Relaxed crystal structures

V2O5 (C2/m), relaxed in r2SCAN:
{"group": "C2/m", "cell": {"a": 11.176, "b": 3.565, "c": 6.788, "beta": 134.61}, "sites": [["V", "4i", 0.2002, 0, 0.1182], ["O", "2a", 0, 0, 0], ["O", "4i", 0.337, 0, 0.4426], ["O", "4i", 0.3088, 0, -0.0203]]}

V2O5 (R-3m), relaxed in r2SCAN:
{"group": "R-3m", "cell": {"a": 5.742, "c": 11.493}, "sites": [["V", "6c", 0, 0, 0.2824], ["O", "6c", 0, 0, 0.1447], ["O", "9e", 0.5, 0, 0]]}
